Relaxed structures: P-31m Ta2N(10-10) on Pnna GeAsSe(001)

2 cells of Ta2N(10-10) on 1 of GeAsSe(001), with [0001] along [100]; the film is strained by +3.4% and −3.5% in the plane and −0.2% along its normal. The learned potential PET-MAD placed the film on the substrate, for up to three pairs of terminations. DFT then relaxed up to 6 Å on each side of the interface, with the rest of the substrate held and the rest of the film rigid, and the same atoms of each slab alone.

The interface (16 As, 16 Ge, 18 N, 16 Se and 36 Ta atoms), relaxed in r2SCAN+rVV10:
102
Lattice="5.0911 0 0 0 10.1889 0 0 0 50.4" pbc="T T F"
Se 4.739 1.583 7.625
Se 2.9 8.609 7.623
As 2.148 4.232 7.901
As 0.402 5.965 7.899
Ge 3.823 0 9.107
Ge 1.03 2.556 9.299
Ge 1.521 7.64 9.301
Ge 3.821 5.096 9.503
As 2.145 0.879 10.699
As 0.406 9.315 10.705
Se 4.718 3.491 10.979
Se 2.925 6.698 10.978
Se 2.181 3.502 13.602
Se 0.365 6.687 13.602
As 4.691 0.873 13.837
As 2.945 9.316 13.837
Ge 1.273 5.094 15.088
Ge 3.595 2.547 15.263
Ge 4.041 7.642 15.263
Ge 1.273 0 15.439
As 4.691 4.222 16.69
As 2.945 5.967 16.69
Se 2.181 1.592 16.925
Se 0.365 8.597 16.925
Se 4.726 1.592 19.523
Se 2.91 8.597 19.523
As 2.146 4.222 19.759
As 0.4 5.967 19.759
Ge 3.818 0 21.009
Ge 1.05 2.547 21.185
Ge 1.496 7.642 21.185
Ge 3.818 5.094 21.36
As 2.146 0.873 22.611
As 0.4 9.316 22.611
Se 4.726 3.502 22.846
Se 2.91 6.687 22.846
As 4.421 0.737 25.306
As 2.744 9.113 25.493
Se 2.48 3.889 25.609
Se 0.223 6.599 25.664
Ge 1.285 0.464 26.787
Ge 3.425 2.225 27.042
Ge 3.8 7.656 27.148
Ge 1.302 5.162 27.222
As 5.046 3.607 28.457
Se 0.182 9.079 28.5
As 2.645 6.37 28.92
Se 2.709 1.368 29.48
Ta 4.005 4.738 30.585
Ta 1.274 7.952 30.625
Ta 1.122 2.923 30.709
N 0.077 6.354 30.735
Ta 4.111 9.788 30.737
N 0.117 1.241 30.872
N 2.615 3.834 32.024
N 2.635 8.874 32.054
Ta 1.411 0.377 32.205
Ta 3.847 2.128 32.167
Ta 1.36 5.511 32.175
Ta 3.894 7.202 32.176
N 0.07 1.263 33.702
Ta 1.366 2.959 33.676
Ta 3.85 4.657 33.666
N 0.077 6.344 33.706
Ta 1.393 8.039 33.683
Ta 3.886 9.738 33.692
Ta 1.366 0.404 35.212
Ta 3.872 2.108 35.207
N 0.066 3.808 35.187
Ta 1.375 5.496 35.207
Ta 3.876 7.195 35.211
N 0.086 8.889 35.198
N 2.624 1.255 36.734
Ta 1.355 2.952 36.736
Ta 3.887 4.649 36.735
N 2.624 6.349 36.734
Ta 1.355 8.047 36.736
Ta 3.887 9.743 36.735
Ta 1.372 0.414 38.247
Ta 3.876 2.09 38.245
Ta 1.372 5.508 38.247
Ta 3.876 7.185 38.245
N 0.078 3.802 38.266
N 0.078 8.896 38.266
N 0.077 1.253 39.762
Ta 1.375 2.97 39.79
Ta 3.87 4.629 39.788
N 0.077 6.347 39.762
Ta 1.375 8.064 39.79
Ta 3.87 9.723 39.788
Ta 1.362 0.385 41.292
Ta 3.882 2.116 41.289
Ta 1.362 5.48 41.292
Ta 3.882 7.21 41.289
N 2.624 3.798 41.375
N 2.624 8.893 41.375
Ta 1.166 2.903 42.687
Ta 4.085 4.693 42.682
Ta 1.166 7.998 42.687
Ta 4.085 9.788 42.682
N 0.079 1.254 42.83
N 0.079 6.348 42.83

The strained slab of P-31m Ta2N(10-10) alone (18 N and 36 Ta atoms), relaxed in r2SCAN+rVV10:
54
Lattice="5.0911 0 0 0 10.1889 0 0 0 25.6" pbc="T T F"
N 0.035 1.266 6.701
N 0.035 6.36 6.701
Ta 1.155 2.878 6.857
Ta 4.005 4.747 6.857
Ta 1.155 7.973 6.857
Ta 4.005 9.842 6.857
N 2.58 3.813 8.135
N 2.58 8.907 8.135
Ta 1.313 0.413 8.207
Ta 3.847 2.118 8.207
Ta 1.313 5.508 8.207
Ta 3.847 7.212 8.207
Ta 1.325 2.973 9.719
Ta 3.836 4.652 9.719
Ta 1.325 8.068 9.719
Ta 3.836 9.746 9.718
N 0.035 1.265 9.778
N 0.035 6.36 9.778
Ta 1.334 0.417 11.263
Ta 3.826 2.114 11.261
N 0.035 3.812 11.259
Ta 1.334 5.511 11.263
Ta 3.826 7.208 11.262
N 0.034 8.907 11.259
N 2.582 1.266 12.798
Ta 1.313 2.963 12.8
Ta 3.844 4.659 12.799
N 2.582 6.36 12.798
Ta 1.313 8.058 12.8
Ta 3.844 9.754 12.799
Ta 1.33 0.425 14.311
Ta 3.834 2.101 14.31
N 0.036 3.813 14.331
Ta 1.33 5.519 14.311
Ta 3.834 7.195 14.31
N 0.036 8.907 14.331
N 0.035 1.264 15.826
N 0.035 6.358 15.826
Ta 1.333 2.98 15.854
Ta 3.828 4.639 15.852
Ta 1.333 8.075 15.854
Ta 3.828 9.734 15.852
Ta 1.319 0.396 17.357
Ta 3.84 2.126 17.353
N 2.582 3.809 17.439
Ta 1.319 5.49 17.357
Ta 3.84 7.221 17.353
N 2.582 8.903 17.439
Ta 4.043 4.704 18.746
Ta 4.043 9.799 18.746
Ta 1.123 2.914 18.752
Ta 1.123 8.008 18.752
N 0.037 1.264 18.894
N 0.037 6.359 18.894
